Relaxed structures from a DFT study of CH3CNHCH2 adsorbed on Rh(111)

They can include metastable forms and reference structures, such as a clean host or a free molecule. Learned potentials proposed many of the starting structures, and made any amorphous part.

A slab (C3H6NRh64), relaxed in rev-vdW-DF2 with the first 32 atoms held:
74
Lattice="10.7803 0 0 -5.3901 9.336 0 0 0 22.5" pbc="T T F"
Rh 0 1.556 6
Rh 2.695 1.556 6
Rh 5.39 1.556 6
Rh 8.085 1.556 6
Rh -1.347 3.89 6
Rh 1.347 3.89 6
Rh 4.043 3.89 6
Rh 6.738 3.89 6
Rh -2.695 6.224 6
Rh 0 6.224 6
Rh 2.695 6.224 6
Rh 5.39 6.224 6
Rh -4.043 8.558 6
Rh -1.348 8.558 6
Rh 1.348 8.558 6
Rh 4.043 8.558 6
Rh 1.347 0.778 8.2
Rh 4.043 0.778 8.2
Rh 6.738 0.778 8.2
Rh 9.433 0.778 8.2
Rh 0 3.112 8.2
Rh 2.695 3.112 8.2
Rh 5.39 3.112 8.2
Rh 8.085 3.112 8.2
Rh -1.347 5.446 8.2
Rh 1.347 5.446 8.2
Rh 4.043 5.446 8.2
Rh 6.738 5.446 8.2
Rh -2.695 7.78 8.2
Rh 0 7.78 8.2
Rh 2.695 7.78 8.2
Rh 5.39 7.78 8.2
Rh 5.386 0.001 10.364
Rh 8.082 0.003 10.365
Rh -1.348 2.349 10.378
Rh 1.336 2.332 10.355
Rh 4.031 2.341 10.366
Rh 6.736 2.341 10.367
Rh -2.69 4.669 10.37
Rh -0.003 4.661 10.357
Rh 2.684 4.682 10.38
Rh 5.381 4.67 10.376
Rh -1.34 6.992 10.38
Rh 1.345 6.999 10.375
Rh 4.022 6.992 10.381
Rh 6.731 6.992 10.368
Rh -2.704 9.331 10.364
Rh 5.378 9.332 10.365
Rh -0.007 1.511 12.518
Rh 2.691 1.54 12.533
Rh 5.385 1.569 12.529
Rh 8.082 1.573 12.536
Rh 4.039 3.882 12.538
Rh 6.764 3.891 12.539
Rh -2.729 6.237 12.529
Rh 5.363 6.216 12.54
Rh -0.028 6.279 12.544
Rh -4.061 8.548 12.53
Rh 4.024 8.548 12.531
Rh -1.369 8.58 12.527
Rh 1.344 8.605 12.524
Rh 1.361 3.823 12.585
Rh -1.308 3.92 12.698
Rh 2.645 6.22 12.688
C 0.144 4.197 14.161
N 0.398 5.617 14.467
C 1.816 6.005 14.606
H 2.395 5.225 15.122
H 1.871 6.972 15.126
H -0.138 2.29 15.154
H -0.231 6.022 15.176
C 0.03 3.347 15.403
H 0.957 3.42 16.003
H -0.813 3.687 16.034

A slab (C3H6NRh64), relaxed in rev-vdW-DF2 with the first 32 atoms held:
74
Lattice="10.7803 0 0 -5.3901 9.336 0 0 0 22.5" pbc="T T F"
Rh 0 1.556 6
Rh 2.695 1.556 6
Rh 5.39 1.556 6
Rh 8.085 1.556 6
Rh -1.347 3.89 6
Rh 1.347 3.89 6
Rh 4.043 3.89 6
Rh 6.738 3.89 6
Rh -2.695 6.224 6
Rh 0 6.224 6
Rh 2.695 6.224 6
Rh 5.39 6.224 6
Rh -4.043 8.558 6
Rh -1.348 8.558 6
Rh 1.348 8.558 6
Rh 4.043 8.558 6
Rh 1.347 0.778 8.2
Rh 4.043 0.778 8.2
Rh 6.738 0.778 8.2
Rh 9.433 0.778 8.2
Rh 0 3.112 8.2
Rh 2.695 3.112 8.2
Rh 5.39 3.112 8.2
Rh 8.085 3.112 8.2
Rh -1.347 5.446 8.2
Rh 1.347 5.446 8.2
Rh 4.043 5.446 8.2
Rh 6.738 5.446 8.2
Rh -2.695 7.78 8.2
Rh 0 7.78 8.2
Rh 2.695 7.78 8.2
Rh 5.39 7.78 8.2
Rh 5.392 0.002 10.366
Rh 1.339 2.332 10.366
Rh 4.039 2.341 10.365
Rh 6.732 2.336 10.367
Rh 9.428 2.332 10.363
Rh -0.006 4.671 10.363
Rh 2.695 4.678 10.366
Rh 5.382 4.683 10.378
Rh 8.074 4.673 10.362
Rh -1.358 7.005 10.366
Rh 1.352 7.005 10.364
Rh 4.041 7.008 10.389
Rh 6.716 7.002 10.378
Rh -2.711 9.333 10.369
Rh 2.702 9.33 10.381
Rh 5.375 9.328 10.377
Rh -0.005 1.568 12.527
Rh 2.691 1.56 12.534
Rh 5.379 1.56 12.533
Rh 8.072 1.572 12.523
Rh -1.354 3.897 12.528
Rh 1.337 3.89 12.532
Rh 4.028 3.887 12.526
Rh 6.734 3.888 12.527
Rh -2.692 6.227 12.528
Rh -0.012 6.228 12.529
Rh 2.664 6.217 12.529
Rh -4.033 8.573 12.526
Rh -1.353 8.565 12.532
Rh 1.324 8.562 12.529
Rh 5.387 6.224 12.642
Rh 4.032 8.562 12.705
C 5.353 6.28 14.71
C 4.079 8.417 14.655
H 4.872 5.358 15.078
H 6.397 6.294 15.07
H 7.745 0.148 15.336
H 9.219 1.116 15.29
N 4.653 7.42 15.295
C 8.828 0.116 15.536
H 4.613 7.439 16.322
H 3.6 9.252 16.611

A slab (C3H6NRh64), relaxed in rev-vdW-DF2 with the first 32 atoms held:
74
Lattice="10.7803 0 0 -5.3901 9.336 0 0 0 22.5" pbc="T T F"
Rh 0 1.556 6
Rh 2.695 1.556 6
Rh 5.39 1.556 6
Rh 8.085 1.556 6
Rh -1.347 3.89 6
Rh 1.347 3.89 6
Rh 4.043 3.89 6
Rh 6.738 3.89 6
Rh -2.695 6.224 6
Rh 0 6.224 6
Rh 2.695 6.224 6
Rh 5.39 6.224 6
Rh -4.043 8.558 6
Rh -1.348 8.558 6
Rh 1.348 8.558 6
Rh 4.043 8.558 6
Rh 1.347 0.778 8.2
Rh 4.043 0.778 8.2
Rh 6.738 0.778 8.2
Rh 9.433 0.778 8.2
Rh 0 3.112 8.2
Rh 2.695 3.112 8.2
Rh 5.39 3.112 8.2
Rh 8.085 3.112 8.2
Rh -1.347 5.446 8.2
Rh 1.347 5.446 8.2
Rh 4.043 5.446 8.2
Rh 6.738 5.446 8.2
Rh -2.695 7.78 8.2
Rh 0 7.78 8.2
Rh 2.695 7.78 8.2
Rh 5.39 7.78 8.2
Rh 2.684 0.005 10.36
Rh 5.386 0.004 10.363
Rh 8.085 0.007 10.367
Rh 10.77 0.011 10.374
Rh 1.333 2.337 10.366
Rh 4.034 2.339 10.364
Rh 6.749 2.327 10.376
Rh 9.429 2.336 10.389
Rh -2.692 4.662 10.369
Rh -0.02 4.659 10.38
Rh 2.674 4.668 10.363
Rh 5.39 4.668 10.365
Rh -1.355 6.999 10.365
Rh 1.334 7.003 10.37
Rh 4.031 7.011 10.36
Rh 6.73 7.004 10.366
Rh 2.7 1.559 12.522
Rh 5.361 1.553 12.529
Rh 1.338 3.903 12.526
Rh 4.011 3.901 12.526
Rh 6.673 3.922 12.517
Rh -2.706 6.245 12.528
Rh -0.021 6.223 12.536
Rh 2.68 6.232 12.531
Rh 5.362 6.243 12.524
Rh -4.044 8.546 12.525
Rh -1.352 8.56 12.526
Rh 1.337 8.575 12.532
Rh 4.024 8.556 12.523
Rh 0.031 1.526 12.6
Rh 8.059 1.59 12.639
Rh -1.371 3.888 12.673
C 8.633 2.939 14.31
H 6.719 4.047 14.597
C -0.081 1.623 14.666
H 0.674 2.386 14.93
N 9.386 2.066 15.036
H 0.148 0.671 15.162
C 7.539 3.543 15.164
H 7.051 2.778 15.795
H 7.974 4.328 15.807
H 8.992 1.718 15.917

A slab (C3H6NRh64), relaxed in rev-vdW-DF2 with the first 32 atoms held:
74
Lattice="10.7803 0 0 -5.3901 9.336 0 0 0 22.5" pbc="T T F"
Rh 0 1.556 6
Rh 2.695 1.556 6
Rh 5.39 1.556 6
Rh 8.085 1.556 6
Rh -1.347 3.89 6
Rh 1.347 3.89 6
Rh 4.043 3.89 6
Rh 6.738 3.89 6
Rh -2.695 6.224 6
Rh 0 6.224 6
Rh 2.695 6.224 6
Rh 5.39 6.224 6
Rh -4.043 8.558 6
Rh -1.348 8.558 6
Rh 1.348 8.558 6
Rh 4.043 8.558 6
Rh 1.347 0.778 8.2
Rh 4.043 0.778 8.2
Rh 6.738 0.778 8.2
Rh 9.433 0.778 8.2
Rh 0 3.112 8.2
Rh 2.695 3.112 8.2
Rh 5.39 3.112 8.2
Rh 8.085 3.112 8.2
Rh -1.347 5.446 8.2
Rh 1.347 5.446 8.2
Rh 4.043 5.446 8.2
Rh 6.738 5.446 8.2
Rh -2.695 7.78 8.2
Rh 0 7.78 8.2
Rh 2.695 7.78 8.2
Rh 5.39 7.78 8.2
Rh 2.679 0 10.365
Rh 5.383 0.007 10.364
Rh 8.09 0.005 10.368
Rh -1.342 2.329 10.384
Rh 1.321 2.324 10.397
Rh 4.027 2.34 10.361
Rh 6.742 2.341 10.356
Rh -2.698 4.677 10.372
Rh -0.007 4.67 10.364
Rh 2.687 4.675 10.364
Rh 5.387 4.688 10.363
Rh -4.049 7.021 10.38
Rh -1.357 7.01 10.361
Rh 1.345 7.011 10.361
Rh 4.043 7.014 10.37
Rh 5.385 9.333 10.378
Rh 2.736 1.592 12.516
Rh 5.384 1.576 12.518
Rh 8.042 1.589 12.516
Rh -1.354 3.912 12.537
Rh 1.339 3.927 12.53
Rh 4.044 3.912 12.527
Rh 6.727 3.908 12.53
Rh -2.704 6.245 12.538
Rh -0.008 6.231 12.528
Rh 2.684 6.23 12.526
Rh 5.387 6.234 12.526
Rh -1.333 8.556 12.526
Rh 1.316 8.569 12.524
Rh 3.983 8.558 12.589
Rh -0.006 1.569 12.707
Rh -4.027 8.562 12.672
C 1.072 0.483 14.221
C 4.148 8.964 14.6
N -0.248 0.686 14.678
H 3.093 1.164 14.76
H 4.522 8.045 15.079
H 3.212 9.315 15.053
C 2.099 0.976 15.212
H -0.367 1.374 15.434
H 1.77 1.904 15.713
H 2.25 0.191 15.976
